Relaxed structures: P31c Si3N4(10-10) on F-43m ScAuSn(110)

2 cells of Si3N4(10-10) on 3 of ScAuSn(110), with [1-210] along [1-1-2]; the film is strained by +2.0% and −0.5% in the plane and −0.5% along its normal. The learned potential PET-MAD placed the film on the substrate, for up to three pairs of terminations. DFT then relaxed up to 6 Å on each side of the interface, with the rest of the substrate held and the rest of the film rigid, and the same atoms of each slab alone.

The strained slab of P31c Si3N4(10-10) alone (96 N and 72 Si atoms), relaxed in r2SCAN+rVV10:
168
Lattice="4.5607 6.4499 0 -9.1215 6.4499 0 0 0 32" pbc="T T F"
Si 1.134 4.487 6.604
Si -3.427 7.712 6.604
N 2.648 3.798 6.765
N -1.913 7.023 6.764
N 0.211 8.947 6.887
N -4.35 12.173 6.887
N 0.298 3.092 7.09
N 0.591 5.948 7.077
N -4.262 6.317 7.09
N -3.97 9.174 7.077
Si -0.315 7.474 7.255
Si -4.875 10.7 7.255
N -2.294 4.17 7.446
N -6.854 7.396 7.446
Si -2.712 5.74 7.701
Si -7.273 8.965 7.701
Si -3.447 3.02 8.168
Si -0.987 3.397 8.21
Si -8.007 6.245 8.168
Si -5.548 6.622 8.21
N -1.991 2.16 8.864
N -6.551 5.385 8.864
Si 0.661 5.807 8.894
Si -3.9 9.032 8.894
N -0.153 7.276 9.054
N -4.714 10.501 9.054
N 1.991 2.904 9.379
N -0.247 4.449 9.391
N 2.281 5.749 9.377
N -2.57 6.128 9.379
N -4.808 7.674 9.391
N -2.28 8.974 9.377
N 0.283 0.688 9.48
N -4.277 3.913 9.48
Si 3.108 7.247 9.783
Si -1.453 10.472 9.783
Si 2.947 4.236 9.908
Si -1.613 7.461 9.908
Si 1.229 1.791 10.442
Si -3.332 5.016 10.442
Si -0.45 4.21 11.067
Si -5.011 7.435 11.067
N 0.134 2.652 11.471
N -2.133 4.297 11.455
N -4.427 5.877 11.471
N 2.742 7.216 11.508
N -6.694 7.522 11.455
N -1.818 10.441 11.508
N 2.949 4.359 11.627
N -1.612 7.584 11.627
N 0.337 5.514 11.934
N -4.224 8.739 11.934
Si 2.043 5.754 12.191
Si -2.517 8.979 12.191
Si -0.806 1.714 12.567
Si -5.367 4.939 12.567
Si -0.806 6.555 12.755
Si -5.367 9.78 12.755
Si -2.517 4.138 13.133
Si -7.077 7.363 13.133
N 0.337 0.675 13.389
N -4.224 3.9 13.389
N -1.635 2.737 13.697
N -6.196 5.962 13.697
N -1.863 5.623 13.774
N -6.423 8.848 13.774
N 2.446 5.921 13.876
N 0.125 7.484 13.9
N -2.115 9.146 13.876
N -4.436 10.709 13.9
Si 4.132 5.843 14.297
Si -0.429 9.068 14.297
Si 1.252 6.617 14.895
Si -3.309 9.842 14.895
Si -1.575 2.606 15.429
Si -6.136 5.831 15.429
Si -1.459 5.601 15.457
Si -6.02 8.826 15.457
N 0.267 5.403 15.685
N -4.293 8.628 15.685
N 0.04 2.506 16.021
N -2.241 4.119 15.978
N -4.521 5.731 16.021
N 4.311 6.101 16
N -6.802 7.344 15.978
N 2.031 7.716 16
N -0.25 9.326 16
N -2.53 10.941 16
N 2.549 3.79 16.308
N -2.011 7.015 16.308
Si 0.823 3.991 16.535
Si -3.738 7.215 16.535
Si -3.856 4.217 16.568
Si -8.416 7.442 16.568
Si 3.532 5.003 17.104
Si -1.029 8.227 17.104
Si 1.853 7.454 17.703
Si -2.708 10.679 17.703
N 2.407 5.871 18.1
N 0.166 7.529 18.122
N -2.153 9.096 18.1
N -4.394 10.754 18.122
N 0.421 4.007 18.217
N -4.14 7.232 18.217
N 0.642 1.127 18.298
N -3.919 4.352 18.298
N -1.943 2.289 18.607
N -6.504 5.514 18.607
Si -0.237 2.529 18.865
Si -4.798 5.754 18.865
Si 1.474 4.939 19.24
Si -3.087 8.164 19.24
Si -3.087 3.33 19.429
Si -7.647 6.555 19.429
Si -0.236 7.363 19.807
Si -4.797 10.588 19.807
N 2.618 3.9 20.062
N -1.943 7.125 20.062
N 0.645 5.962 20.37
N 0.418 8.848 20.447
N -3.915 9.187 20.37
N -4.143 12.073 20.447
N 0.146 2.684 20.54
N -2.155 4.265 20.521
N -4.415 5.91 20.54
N -6.715 7.49 20.521
Si 1.83 2.602 20.925
Si -2.731 5.827 20.925
Si -1.059 3.4 21.544
Si -5.62 6.625 21.544
Si 0.648 5.844 22.084
Si -3.912 9.069 22.084
Si 0.808 8.863 22.181
Si -3.752 12.088 22.181
N -2.013 2.288 22.485
N -6.573 5.513 22.485
N -0.3 4.508 22.614
N -2.535 6.063 22.603
N -0.021 7.365 22.597
N -4.861 7.733 22.614
N -7.096 9.288 22.603
N -4.581 10.59 22.597
N 2.11 5.668 22.931
N -2.451 8.893 22.931
N 0.276 0.546 23.111
N -4.285 3.77 23.111
Si 2.923 4.205 23.084
Si -1.638 7.43 23.084
Si -1.187 1.4 23.807
Si -5.748 4.625 23.807
Si -3.287 5.005 23.77
Si -7.848 8.23 23.77
Si -0.453 4.112 24.283
Si -5.014 7.337 24.283
N -0.03 2.547 24.536
N -4.591 5.772 24.536
Si 1.939 5.864 24.733
Si -2.622 9.089 24.733
N 2.843 4.326 24.902
N -2.01 4.689 24.9
N -1.718 7.551 24.902
N -6.57 7.914 24.9
N 2.468 7.334 25.088
N -2.093 10.559 25.088
N 0.345 5.394 25.225
N -4.216 8.619 25.225
Si -1.174 6.085 25.372
Si -5.735 9.31 25.372

The interface (30 Au, 96 N, 30 Sc, 72 Si and 30 Sn atoms), relaxed in r2SCAN+rVV10:
258
Lattice="4.5607 6.4499 0 -9.1215 6.4499 0 0 0 56" pbc="T T F"
Sn -6.846 6.58 6.835
Sn -2.285 6.579 6.835
Sn 2.275 6.58 6.835
Au -4.562 4.958 7.115
Au -0.001 4.958 7.115
Au -4.562 11.408 7.115
Sc -2.281 3.28 7.166
Sc 2.279 3.28 7.166
Sc -2.281 9.73 7.166
Sc 0.002 0.005 9.331
Sn -0.001 3.204 9.342
Sc -4.559 6.455 9.331
Sc 0.002 6.455 9.331
Sn -4.562 9.654 9.342
Sn -0.001 9.654 9.342
Au -6.84 8.026 9.358
Au -2.279 8.026 9.358
Au 2.281 8.026 9.358
Sc -2.28 3.225 11.629
Sc 2.28 3.225 11.629
Au -4.561 4.837 11.629
Au 0 4.837 11.629
Sn -6.841 6.45 11.629
Sn -2.28 6.45 11.629
Sn 2.28 6.45 11.629
Sc -2.28 9.675 11.629
Au -4.561 11.287 11.629
Sc 0 0 13.91
Au -2.28 1.613 13.91
Sn -4.561 3.225 13.91
Sn 0 3.225 13.91
Sc -4.561 6.45 13.91
Sc 0 6.45 13.91
Au -6.841 8.062 13.91
Au -2.28 8.062 13.91
Sn -4.561 9.675 13.91
Sc -2.28 3.225 16.19
Sc 2.28 3.225 16.19
Au -4.561 4.837 16.19
Au 0 4.837 16.19
Sn -6.841 6.45 16.19
Sn -2.28 6.45 16.19
Sn 2.28 6.45 16.19
Sc -2.28 9.675 16.19
Au -4.561 11.287 16.19
Sc 0 0 18.471
Au -2.28 1.613 18.471
Sn -4.561 3.225 18.471
Sn 0 3.225 18.471
Sc -4.561 6.45 18.471
Sc 0 6.45 18.471
Au -6.841 8.062 18.471
Au -2.28 8.062 18.471
Sn -4.561 9.675 18.471
Sc -2.28 3.225 20.751
Sc 2.28 3.225 20.751
Au -4.561 4.837 20.751
Au 0 4.837 20.751
Sn -6.841 6.45 20.751
Sn -2.28 6.45 20.751
Sn 2.28 6.45 20.751
Sc -2.28 9.675 20.751
Au -4.561 11.287 20.751
Sc 0 0 23.031
Au -2.28 1.612 23.031
Sn -4.561 3.225 23.031
Sn 0 3.225 23.031
Sc -4.561 6.45 23.031
Sc 0 6.45 23.031
Au -6.841 8.062 23.031
Au -2.28 8.062 23.031
Sn -4.561 9.675 23.031
Sc -2.325 3.402 25.084
Sn 2.317 6.232 25.078
Au -0.045 4.892 25.306
Sn -6.885 6.46 25.296
Au -4.481 11.149 25.289
Au -4.577 4.949 25.427
Sc -6.812 9.656 25.387
Sn -2.249 6.585 25.517
Sc -2.206 9.652 25.487
Au 2.264 7.992 26.939
Sn -0.227 3.048 27.3
Sc -4.677 7.03 27.569
Au -7.297 7.875 27.614
Sc -4.513 12.361 27.745
Sc 0.267 6.399 27.771
Sn -4.505 3.585 27.868
Au -1.806 7.872 28.23
Sn -6.254 10.225 28.404
N -3.222 11.225 28.912
N 1.538 7.732 29.05
N -3.956 8.448 29.049
N -0.963 3.32 29.238
N 1.085 5.115 29.167
N -5.242 6.097 29.309
Si -6.974 6.195 29.514
Si -2.59 2.886 29.558
Si -2.896 9.709 29.571
Si 2.278 6.326 29.742
Si 0.118 4.183 30.242
Si -4.446 7.3 30.264
Si -1.514 6.617 30.66
Si -6.136 9.717 30.88
N 1.274 3.338 31.235
N -7.449 6.236 31.221
N -3.185 6.653 31.205
N -2.889 3.025 31.254
N -0.946 5.069 31.267
N -5.549 8.155 31.275
N -2.723 9.843 31.306
N 1.938 6.626 31.435
N -0.712 7.841 31.653
N -5.309 10.993 31.762
Si 0.989 8.015 31.935
Si -3.592 11.254 31.917
Si -1.899 4.042 32.298
Si -6.496 7.183 32.337
Si -1.876 8.834 32.477
Si 2.684 5.598 32.581
Si 0.915 3.181 32.916
Si -3.594 6.434 32.888
N -0.787 2.98 33.159
N -5.306 6.186 33.151
N 1.614 4.648 33.547
N -2.761 5.007 33.451
N -2.92 7.903 33.524
N -7.338 8.208 33.459
N 1.352 8.21 33.625
N -0.971 9.774 33.642
N -3.187 11.459 33.602
N 3.596 6.549 33.698
Si -1.532 1.688 34.058
Si -6.067 4.904 34.05
Si 0.157 8.904 34.644
Si -4.387 12.124 34.657
Si 2.015 4.66 35.216
Si -2.662 4.89 35.187
Si -2.546 7.885 35.216
Si -7.223 8.115 35.187
N -0.819 7.686 35.444
N -5.38 10.911 35.444
N 1.233 3.178 35.737
N -3.328 6.402 35.737
N -1.337 1.935 35.758
N -3.617 3.549 35.759
N -1.047 4.79 35.78
N -5.897 5.16 35.758
N -8.177 6.774 35.759
N -5.608 8.015 35.78
N 1.463 6.073 36.066
N -3.098 9.298 36.066
Si -0.382 3.276 36.327
Si -0.264 6.274 36.293
Si -4.942 6.5 36.327
Si -4.824 9.499 36.293
Si 2.446 7.286 36.863
Si -2.115 10.511 36.863
Si -3.795 3.288 37.461
Si -8.356 6.513 37.461
N 3.641 6.588 37.88
N 1.321 8.154 37.858
N -0.92 9.812 37.88
N -3.24 11.379 37.858
N -0.665 6.29 37.976
N -5.226 9.515 37.976
N -0.445 3.41 38.057
N -5.005 6.635 38.057
N -3.03 4.572 38.366
N -7.591 7.797 38.366
Si -1.324 4.812 38.623
Si -5.884 8.037 38.623
Si 0.387 7.222 38.999
Si -4.173 10.447 38.999
Si 0.388 2.388 39.187
Si -4.173 5.613 39.187
Si 3.238 6.422 39.565
Si -1.323 9.647 39.565
N 1.531 6.183 39.821
N -3.03 9.408 39.821
N -0.441 8.246 40.129
N -5.002 11.471 40.129
N -0.669 1.456 40.206
N -5.229 4.681 40.206
N 1.319 3.317 40.332
N -0.921 4.979 40.309
N -3.242 6.542 40.332
N -5.482 8.204 40.309
Si 0.765 4.901 40.729
Si -3.796 8.126 40.729
Si -2.115 5.676 41.327
Si -6.676 8.9 41.327
Si -0.265 1.435 41.889
Si -4.826 4.66 41.889
Si -0.381 8.115 41.861
Si -4.942 11.34 41.861
N -3.1 4.461 42.117
N -7.66 7.686 42.117
N 0.944 5.16 42.432
N 3.514 6.402 42.41
N -1.336 6.774 42.432
N -3.617 8.385 42.432
N -1.047 9.627 42.41
N -5.897 9.999 42.432
N 1.234 8.015 42.453
N -3.327 11.24 42.453
N -0.818 2.848 42.74
N -5.378 6.073 42.74
Si -2.544 3.049 42.967
Si -7.105 6.274 42.967
Si 1.899 6.5 43
Si -2.662 9.725 43
Si 0.165 4.061 43.536
Si -4.396 7.286 43.536
Si -1.528 6.527 44.126
Si -6.089 9.752 44.126
N -0.977 4.94 44.511
N -5.538 8.165 44.511
N 1.355 3.397 44.567
N -3.206 6.622 44.567
N -2.937 3.039 44.652
N -7.498 6.264 44.652
N 1.846 6.604 44.74
N -2.714 9.829 44.74
N -0.76 7.799 45.025
N -5.321 11.024 45.025
Si 0.932 8.002 45.267
Si -3.629 11.226 45.267
Si -1.927 4.043 45.647
Si -6.488 7.268 45.647
Si 2.704 5.609 45.915
Si -1.857 8.834 45.915
Si 0.99 3.241 46.255
Si -3.571 6.466 46.255
N -0.746 3.021 46.497
N -5.307 6.246 46.497
N -2.717 5.055 46.769
N -7.278 8.28 46.769
N 1.355 8.102 46.928
N -3.206 11.328 46.928
Si -1.536 1.643 47.035
N 1.693 4.657 46.955
Si -6.097 4.868 47.035
N 3.734 6.6 46.968
N -2.868 7.882 46.955
N -0.827 9.825 46.968
Si 0.306 8.882 48.147
Si -4.255 12.107 48.147
Si 2.358 4.206 48.522
Si -2.917 4.83 48.511
Si -2.202 7.431 48.522
Si -7.478 8.055 48.511
N -0.706 7.838 48.909
N -5.266 11.063 48.909
N -3.165 3.328 49.024
N -7.726 6.553 49.024
N 1.413 3.05 49.207
N -3.147 6.275 49.207

The strained slab of P31c Si3N4(10-10) alone (96 N and 72 Si atoms), relaxed in r2SCAN+rVV10:
168
Lattice="4.5607 6.4499 0 -9.1215 6.4499 0 0 0 33.6" pbc="T T F"
N 1.843 7.592 6.649
N -2.714 10.816 6.648
N -0.681 3.155 6.838
N -5.24 6.38 6.837
N 1.9 4.608 7.268
N -2.66 7.833 7.267
Si -2.057 2.494 7.356
Si -6.615 5.718 7.355
Si 1.974 6.263 7.552
Si -2.585 9.487 7.552
Si 0.245 4.048 7.864
Si -4.315 7.273 7.864
Si -1.775 6.716 8.517
Si -6.336 9.941 8.517
N -0.956 5.146 8.76
N -5.516 8.371 8.76
N -2.808 2.966 8.875
N -7.367 6.19 8.875
N 1.179 3.177 9.055
N -3.382 6.403 9.055
N 1.788 6.626 9.217
N -2.773 9.851 9.217
N -0.799 7.903 9.393
N -5.359 11.128 9.392
Si 0.926 8.069 9.663
Si -3.634 11.294 9.662
Si -1.894 4.097 9.924
Si -6.455 7.322 9.924
Si 2.632 5.64 10.334
Si -1.929 8.865 10.334
Si 0.884 3.162 10.703
Si -3.677 6.387 10.703
N -0.828 3.041 10.902
N -5.388 6.267 10.902
N -2.765 4.983 11.19
N -7.326 8.208 11.189
N 1.606 4.645 11.295
N -2.955 7.87 11.295
N 1.3 8.274 11.347
N -3.261 11.498 11.347
N 3.54 6.596 11.443
N -1.021 9.822 11.443
Si -1.583 1.75 11.793
Si -6.143 4.976 11.793
Si 0.126 8.939 12.404
Si -4.434 12.164 12.404
Si -2.675 4.9 12.934
Si -7.235 8.125 12.934
Si 2.002 4.671 12.963
Si -2.559 7.896 12.963
N -0.832 7.697 13.191
N -5.393 10.922 13.191
N -1.35 1.945 13.505
N 1.22 3.188 13.484
N -3.63 3.56 13.506
N -1.06 4.801 13.527
N -5.91 5.17 13.505
N -3.34 6.413 13.484
N -8.19 6.785 13.506
N -5.62 8.025 13.527
N 1.45 6.084 13.813
N -3.111 9.309 13.813
Si -0.276 6.285 14.04
Si -4.837 9.509 14.04
Si -0.395 3.286 14.074
Si -4.955 6.511 14.074
Si 2.433 7.297 14.61
Si -2.128 10.522 14.61
Si -3.808 3.298 15.208
Si -8.368 6.523 15.208
N 3.628 6.598 15.627
N 1.308 8.165 15.605
N -0.933 9.823 15.627
N -3.253 11.39 15.605
N -0.678 6.301 15.723
N -5.239 9.526 15.723
N -0.458 3.421 15.804
N -5.018 6.646 15.804
N -3.043 4.583 16.113
N -7.604 7.808 16.113
Si -1.337 4.823 16.37
Si -5.897 8.048 16.37
Si 0.374 7.233 16.745
Si -4.186 10.457 16.745
Si 0.375 2.399 16.934
Si -4.186 5.624 16.934
Si 3.225 6.432 17.312
Si -1.336 9.657 17.312
N 1.518 6.194 17.568
N -3.043 9.419 17.568
N -0.454 8.257 17.876
N -5.015 11.481 17.876
N -0.682 1.467 17.953
N -5.242 4.692 17.953
N 1.306 3.328 18.079
N -0.934 4.99 18.055
N -3.255 6.553 18.079
N -5.495 8.215 18.055
Si 0.752 4.912 18.476
Si -3.809 8.137 18.476
Si -2.128 5.686 19.074
Si -6.689 8.911 19.074
Si -0.278 1.446 19.636
Si -4.839 4.671 19.636
Si -0.394 8.125 19.608
Si -4.955 11.35 19.608
N -3.112 4.472 19.864
N -7.673 7.697 19.864
N 0.931 5.17 20.179
N 3.501 6.413 20.157
N -1.349 6.785 20.179
N 1.221 8.025 20.2
N -3.63 8.395 20.179
N -1.06 9.638 20.157
N -5.91 10.01 20.179
N -3.34 11.25 20.2
N -0.83 2.859 20.487
N -5.391 6.084 20.487
Si -2.557 3.06 20.714
Si -7.118 6.285 20.714
Si 1.886 6.511 20.747
Si -2.675 9.736 20.747
Si 0.152 4.072 21.283
Si -4.409 7.297 21.283
Si -1.541 6.538 21.873
Si -6.102 9.763 21.873
N 1.342 3.408 22.314
N -0.99 4.951 22.258
N -3.219 6.633 22.314
N -5.551 8.176 22.258
N -2.95 3.05 22.399
N -7.511 6.275 22.399
N 1.833 6.615 22.487
N -2.727 9.84 22.487
N -0.773 7.81 22.771
N -5.334 11.035 22.771
Si 0.919 8.012 23.014
Si -3.642 11.237 23.014
Si -1.94 4.054 23.394
Si -6.501 7.279 23.394
Si 2.691 5.619 23.662
Si -1.869 8.844 23.662
Si 0.977 3.252 24.002
Si -3.584 6.476 24.002
N -0.759 3.032 24.244
N -5.32 6.257 24.244
N -2.73 5.065 24.515
N -7.291 8.29 24.515
N 1.68 4.668 24.702
N 3.721 6.61 24.715
N -2.881 7.893 24.702
N 1.342 8.113 24.674
N -0.84 9.835 24.715
N -3.219 11.338 24.674
Si -1.549 1.653 24.782
Si -6.11 4.878 24.782
Si 0.293 8.893 25.894
Si -4.267 12.118 25.894
Si 2.346 4.217 26.269
Si -2.93 4.841 26.258
Si -2.215 7.442 26.269
Si -7.491 8.066 26.258
N -0.718 7.849 26.656
N -5.279 11.074 26.656
N -3.178 3.338 26.771
N -7.739 6.563 26.771
N 1.401 3.061 26.954
N -3.16 6.286 26.954
